Relaxed structures: amorphous As48Ge6Se46

A learned potential made each cell by melting and quenching, and set its density. DFT then relaxed only the atoms.

A cell of the glass (As38Ge5Se36), relaxed in r2SCAN-D3:
79
Lattice="13.3047 0 0 0 13.3047 0 0 0 13.3047" pbc="T T T"
Se 9.013 5.224 0.128
As 8.05 10.797 0.243
As 10.195 11.949 0.21
Se 12.172 7.002 0.579
Se 1.871 11.473 0.593
Se 4.643 9.079 0.867
As 8.643 8.524 1.074
As 12.517 9.258 1.225
Se 0.487 1.707 1.438
As 6.473 3.915 1.649
Ge 4.261 2.824 1.86
Se 5.356 6.059 1.873
Se 3.916 0.498 2.212
As 12.245 0.021 2.255
As 10.506 8.869 2.67
As 7.617 11.062 2.789
Se 10.341 1.423 2.869
Se 2.721 4.153 3.075
Se 9.882 11.029 3.546
Se 7.373 0.028 3.633
As 1.413 2.195 3.627
As 8.215 6.203 3.893
Se 1.62 9.332 3.992
Ge 5.063 13.261 4.25
Se 12.97 3.612 4.534
Se 4.654 10.941 4.612
Se 12.957 13.048 4.564
Se 7.567 8.391 4.842
Ge 11.611 1.688 4.864
Se 6.468 4.928 5.069
Se 9.976 5.421 5.224
As 0.28 7.79 5.191
As 2.476 10.873 5.627
As 8.344 2.405 5.795
As 4.698 1.735 5.985
Se 11.733 9.107 6.021
Se 4.174 7.54 6.053
Se 10.326 1.489 6.849
As 6.467 7.636 6.815
As 8.068 4.6 6.867
Se 1.15 1.364 7.234
As 1.633 3.738 7.325
As 6.684 1.425 7.428
As 3.168 9.234 7.396
As 1.21 7.819 7.548
As 3.29 0.38 7.556
As 6.59 9.897 7.822
As 9.057 9.902 7.951
Se 12.819 4.535 8.075
As 12.741 9.465 8.185
Se 6.089 3.537 8.352
As 9.513 7.506 8.408
As 12.264 2.702 9.532
Se 3.932 1.542 9.678
Ge 2.382 3.573 9.685
Se 11.548 7.932 9.672
Se 3.721 5.504 10.117
Se 8.359 12.698 10.07
Se 7.83 7.171 10.178
As 6.574 9.219 10.213
Se 10.243 3.818 10.281
Se 1.006 12.173 10.31
As 8.775 10.36 10.396
Se 2.21 8.523 11.197
Se 0.66 3.159 11.266
Se 4.555 11.73 11.268
As 2.805 0.081 11.438
As 10.04 0.187 11.621
Se 7.012 2.017 11.621
As 2.884 6.395 12.213
As 11.714 10.318 12.436
As 5.949 3.975 12.501
Ge 3.296 10.132 12.533
As 0.026 12.232 12.51
As 10.494 3.515 12.651
As 10.076 7.291 12.676
Se 3.679 3.122 12.858
As 5.246 7.072 12.955
As 8.77 1.712 13.176

A cell of the glass (As38Ge5Se37), relaxed in r2SCAN-D3:
80
Lattice="13.3669 0 0 0 13.3669 0 0 0 13.3669" pbc="T T T"
Ge 2.477 11.721 0.045
Se 4.207 10.07 0.201
Se 3.398 6.348 0.367
Se 11.132 7.054 0.617
Se 6.573 3.407 0.72
Se 0.113 4.321 0.993
As 11.555 13.136 1.01
As 12.807 11.003 1.158
As 1.215 6.382 1.546
Se 3.188 2.265 1.569
Se 10.153 2.686 1.686
Se 7.582 9.769 1.71
As 8.361 4.256 2.229
As 1.474 12.084 2.281
As 9.574 12.683 2.444
Se 4.756 12.456 2.597
Ge 1.28 3.154 2.689
As 9.681 10.172 2.872
Se 2.052 9.824 3.01
Se 13.188 1.417 3.462
As 4.494 10.145 3.555
As 11.003 2.416 3.928
Se 9.952 6.384 3.897
Ge 12.468 6.716 4.108
As 6.101 7.025 4.115
Se 7.665 3.178 4.256
As 2.062 4.645 4.485
Se 10.266 0.188 4.574
Se 12.127 9.128 4.723
As 4.142 3.335 4.807
As 5.253 13.219 4.814
As 8.249 10.515 4.884
Se 4.011 7.555 4.977
As 0.948 9.629 5.402
Ge 6.969 5.112 5.521
As 3.255 1.134 5.584
As 7.661 8.193 5.689
Se 0.649 11.98 5.693
Se 4.559 11.093 5.768
As 9.174 6.317 6.133
As 0.367 3.898 6.172
Se 12.842 6.112 6.461
Se 9.783 10.906 6.657
As 4.899 4.496 6.875
As 7.803 11.806 7.731
Se 4.237 0.787 7.752
Se 6.704 8.251 7.905
Se 1.776 4.193 8.076
As 3.121 9.062 8.087
As 0.953 11.861 8.115
As 5.781 2.572 8.201
As 12.043 1.216 8.309
Se 9.663 1.622 8.331
Se 0.684 9.492 8.407
Se 12.079 12.234 8.941
Se 3.319 6.974 9.255
As 1.537 2.158 9.357
As 7.445 9.999 9.418
As 9.108 12.95 9.463
Se 3.997 10.353 9.944
Se 9.776 9.485 10.05
Se 12.706 2.366 10.326
As 5.02 2.82 10.596
Se 5.958 5.022 10.594
Se 7.157 0.067 10.754
As 4.748 8.186 10.782
As 2.676 3.483 11.131
Se 9.679 4.008 11.727
As 10.17 6.431 11.867
Se 3.625 0.051 12.211
As 10.366 12.85 12.212
As 10.067 10.357 12.296
Se 0.464 11.079 12.321
Ge 7.501 4.683 12.357
As 2.965 8.297 12.461
As 2.049 1.736 12.865
Se 8.057 6.934 12.914
As 7.674 10.706 12.886
As 8.05 13.189 13.038
Se 13.305 7.66 13.285

A cell of the glass (As38Ge5Se36), relaxed in r2SCAN-D3:
79
Lattice="13.3047 0 0 0 13.3047 0 0 0 13.3047" pbc="T T T"
As 10.47 11.179 0.069
Se 12.921 4.56 0.235
As 9.66 0.19 0.608
As 2.815 2.366 0.752
Se 3.437 4.653 0.94
Se 8.148 7.212 0.946
As 1.387 5.978 1.026
Se 13.14 0.154 1.184
As 5.95 10.255 1.283
Se 1.621 9.532 1.526
Se 6.494 12.593 1.491
Se 7.131 3.763 1.89
Se 10.471 3.14 2.227
Ge 7.959 9.2 2.285
Se 9.917 10.508 2.392
Se 11.644 6.753 2.581
Ge 7.062 6.015 2.672
As 12.264 1.707 2.858
Se 4.828 6.798 2.992
As 13.201 10.295 3.037
Se 4.628 10.506 3.307
As 4.957 1.695 3.392
Se 0.272 3.481 3.809
As 11.429 4.713 3.871
As 7.061 2.84 4.164
Ge 12.883 8.08 4.178
Se 8.349 0.848 4.308
Se 1.65 6.91 4.533
As 11.462 13.189 4.451
Se 3.695 3.375 4.617
As 5.159 8.561 4.588
Se 1.432 11.308 4.585
As 7.638 8.791 4.704
As 8.295 6.439 4.756
Se 4.673 0.095 5.177
As 10.224 1.727 5.573
As 0.333 13.237 5.597
As 1.161 5.455 6.325
Se 11.771 8.22 6.263
As 4.886 2.202 6.357
As 6.668 5.595 6.496
As 12.05 5.869 6.827
Se 10.402 11.58 6.753
Se 8.525 4.371 7.478
As 9.663 0.436 7.616
Se 12.781 2.763 7.632
As 12.674 12.028 7.567
Se 6.503 7.709 7.686
Se 1.645 8.858 7.738
Se 3.203 2.111 8.039
Se 2.706 12.021 8.192
As 1.938 6.607 8.469
As 3.656 9.836 8.632
As 11.831 0.745 8.8
As 4.338 0.282 9.086
As 12.866 6.308 9.163
As 9.305 6.818 9.587
As 7.88 3.623 9.703
As 12.829 3.888 9.779
As 6.853 7.214 10.012
As 9.102 10.294 10.203
Se 5.999 5.003 10.256
Se 10.84 11.839 10.393
Se 1.839 3.623 10.476
Se 9.587 4.825 10.89
Ge 3.007 9.933 11.005
As 3.14 0.26 11.227
Se 10.19 8.351 11.226
Se 0.7 10.467 11.294
Se 4.424 11.635 11.901
As 1.458 7.033 12.086
As 12.833 0.836 12.199
Se 10.589 1.676 12.229
Se 3.656 7.993 12.219
Se 4.458 1.922 12.329
Ge 0.928 2.876 12.526
As 8.204 10.671 12.484
As 7.554 13.069 12.655
As 0.112 8.936 13.024

A cell of the glass (As38Ge4Se37), relaxed in r2SCAN-D3:
79
Lattice="13.3164 0 0 0 13.3164 0 0 0 13.3164" pbc="T T T"
As 0.704 4.936 0.11
Se 3.516 12.657 0.102
As 8.833 2.837 0.377
Se 4.424 6.267 0.397
As 2.103 6.977 0.478
As 1.331 0.264 0.626
As 8.312 8.66 0.622
Se 7.97 4.873 1.329
Se 10.136 5.799 1.528
Se 6.109 9.632 1.451
As 6.89 0.039 1.592
As 4.244 4.454 1.976
As 4.483 0.223 2.161
Se 0.599 3.856 2.264
Se 11.092 0.329 2.839
Se 13.255 10.385 3.087
As 2.25 5.306 3.237
Se 9.445 9.231 3.336
Ge 10.113 7.028 3.602
Se 4.424 11.702 3.74
Se 5.553 5.259 3.826
As 6.617 10.522 3.778
Se 12.474 6.938 3.95
Se 8.239 2.508 4.114
Ge 12.736 12.461 4.121
Se 1.349 0.523 4.459
As 4.662 3.249 4.827
As 10.147 1.175 4.891
Se 5.56 8.749 4.976
As 12.471 9.124 4.997
Se 11.658 3.02 5.293
As 2.367 4.028 5.383
Se 8.838 6.078 5.413
Se 1.417 9.096 5.851
As 7.207 1.71 6.17
Se 11.754 12.109 6.249
As 1.041 1.087 6.804
Se 5.885 3.582 6.837
As 3.522 1.05 6.862
As 9.059 9.648 6.934
As 3.707 11.913 6.949
Se 3.07 5.688 6.986
As 10.089 7.366 7.047
Ge 6.801 8.72 7.073
As 10.531 3.791 7.288
As 6.107 11.904 7.45
As 0.51 12.085 7.597
Se 8.944 2.041 7.809
As 0.845 6.1 7.816
Se 6.599 6.615 8.171
As 1.313 8.482 8.166
Se 12.3 8.981 8.692
Se 5.52 9.916 8.67
Se 12.029 2.729 8.948
As 8.823 6.401 8.95
As 10.413 12.265 9.11
Se 6.264 0.252 9.175
As 3.974 1.013 9.321
As 8.765 10.353 9.299
Se 3.085 12.098 9.319
As 12.783 12.818 9.725
Se 2.861 4.283 10.346
As 0.813 5.503 10.269
As 9.201 8.252 10.607
Ge 10.752 2.205 10.883
Se 9.569 0.112 11.027
As 11.98 9.707 10.981
As 0.615 11.144 11.17
As 1.576 7.597 11.437
Se 9.122 3.818 11.504
Se 7.128 8.039 11.778
As 1.021 1.608 11.894
Se 12.667 7.836 12.304
As 2.526 3.455 12.595
Se 12.222 2.321 12.771
Se 6.731 1.741 13.214
As 6.73 11.5 13.233
Se 9.073 10.887 13.299
Se 13.123 11.848 13.314

A cell of the glass (As38Ge5Se36), relaxed in r2SCAN-D3:
79
Lattice="13.3047 0 0 0 13.3047 0 0 0 13.3047" pbc="T T T"
Se 9.686 4.274 0.145
Se 9.088 7.877 0.147
Ge 2.102 12.477 0.121
Se 0.203 11.055 0.248
Se 1.828 5.064 0.324
As 9.875 10.162 0.414
Se 3.758 10.72 0.362
As 6.153 0.328 0.954
Se 12.257 6.758 1.017
Se 2.383 0.694 1.938
Se 8.365 13.119 1.874
Se 6.677 3.619 1.972
Se 2.434 8.141 2.135
As 8.23 10.73 2.161
As 0.983 6.195 2.253
As 9.216 3.532 2.41
Ge 13.146 11.23 2.628
As 11.448 9.383 2.869
Se 3.63 4.274 3.031
As 5.605 5.609 2.994
Se 11.829 13.286 2.963
As 3.462 12.483 3.454
Se 9.927 5.461 3.563
As 13.088 3.276 3.914
As 9.783 10.726 4.159
As 2.289 8.872 4.447
As 1.508 11.253 4.473
As 13.235 0.894 4.647
Se 4.756 9.147 4.609
Se 12.42 8.005 4.679
As 2.68 5.441 4.934
Se 3.624 1.063 4.975
As 10.972 3.876 5.091
Se 8.694 8.789 5.149
Se 7.083 2.9 5.216
As 6.44 5.216 5.424
Se 6.865 12.523 5.442
As 9.767 0.91 5.803
Se 1.211 3.73 5.788
As 11.951 9.626 6.397
Se 4.35 4.762 6.541
Ge 4.946 13.248 6.574
Se 11.953 0.88 6.742
As 11.874 5.577 6.681
Ge 4.591 9.574 6.937
As 8.713 2.832 6.993
As 9.557 6.308 7.237
As 8.535 12.488 7.187
As 9.804 8.77 7.346
Se 3.462 11.602 7.455
Se 6.713 9.639 8.002
As 3.348 7.893 8.211
Se 0.212 9.557 8.162
Se 5.493 1.366 8.397
As 7.832 1.099 8.606
Se 11.819 4.171 8.673
As 5.121 6.391 9.123
As 0.081 7.395 9.271
As 10.11 5.602 9.575
Se 10.362 11.459 10.046
As 3.403 9.46 10.074
As 5.875 9.737 10.245
Se 11.217 7.66 10.299
As 0.563 11.906 10.543
As 11.916 13.29 10.465
Se 3.409 5.603 10.565
Se 6.828 4.552 10.836
As 7.038 7.023 10.757
Se 5.677 12.103 10.776
Se 1.986 0.321 11.379
As 0.745 8.127 11.567
As 3.168 7.677 11.793
As 9.209 12.097 12.082
Se 6.917 1.415 12.254
As 13.232 5.89 12.307
Se 10.884 0.318 12.738
Ge 7.491 3.634 12.879
Se 6.759 7.536 13.112
As 5.967 11.428 13.074

A cell of the glass (As38Ge5Se37), relaxed in r2SCAN-D3:
80
Lattice="13.3669 0 0 0 13.3669 0 0 0 13.3669" pbc="T T T"
Se 3.854 7.91 0.287
Se 1.601 10.612 0.315
Se 6.645 2.779 0.405
As 11.305 4.891 0.407
Se 10.804 11.954 0.744
Ge 10.976 0.944 0.858
As 4.585 5.729 1.004
Se 11.728 7.156 0.994
As 5.486 11.006 1.148
Se 13.303 1.229 1.345
As 3.256 11.993 1.481
Se 3.501 2.035 1.789
As 0.666 6.836 1.805
As 6.609 13.052 1.931
Ge 0.948 9.26 2.21
Se 9.763 2.059 2.568
As 0.096 3.103 2.805
As 11.118 3.951 2.852
Se 12.198 9.744 3.131
Se 3.598 6.354 3.159
Se 8.015 9.39 3.229
As 5.574 9.601 3.194
As 4.981 1.019 3.428
Se 6.236 3.086 3.737
Se 2.459 9.631 4.016
As 12.64 11.89 4.087
As 3.112 4.361 4.403
As 1.823 11.925 4.502
Se 9.461 12.376 4.504
Se 0.002 1.829 4.886
Se 5.687 11.313 4.912
Se 1.072 5.386 5.207
As 8.015 10.614 5.312
Se 10.091 7.893 5.46
As 6.122 3.563 6.147
As 8.587 6.222 6.307
Se 10.483 4.687 6.386
Se 12.234 11.157 6.361
As 10.333 0.166 6.496
As 0.027 3.639 6.488
Se 4.156 4.931 6.465
Se 8.637 1.888 6.647
As 11.843 6.685 6.593
As 6.92 0.202 6.871
Se 4.993 1.618 6.924
As 1.16 11.778 6.914
As 1.7 9.441 7.383
As 4.126 9.818 7.917
As 1.466 2.29 8.057
Se 4.136 12.196 8.362
Se 9.602 12.238 8.417
As 8.612 9.089 8.547
As 8.827 6.631 8.764
As 11.274 6.823 8.987
As 11.094 9.286 9.038
As 7.612 0.1 9.223
Se 12.856 1.779 9.351
As 2.106 4.061 9.701
Se 1.06 9.671 9.728
As 5.941 6.882 9.78
Se 5.97 11.83 9.9
Se 4.242 3.084 9.971
Se 3.533 7.069 9.953
Se 7.64 3.44 10.124
As 3.422 9.44 10.271
Ge 8.479 9.211 10.97
Ge 5.717 4.677 11.114
As 0.603 2.748 11.304
As 10.895 9.283 11.523
Se 12.939 4.839 11.74
As 10.455 11.763 11.719
Se 6.775 7.828 11.862
Se 8.063 11.373 11.917
Se 10.371 1.828 12.066
Ge 8.46 3.249 12.303
As 1.735 6.909 12.916
As 6.115 0.547 13.073
Se 9.081 5.449 13.09
Se 2.705 4.729 13.218
As 3.585 0.578 13.283
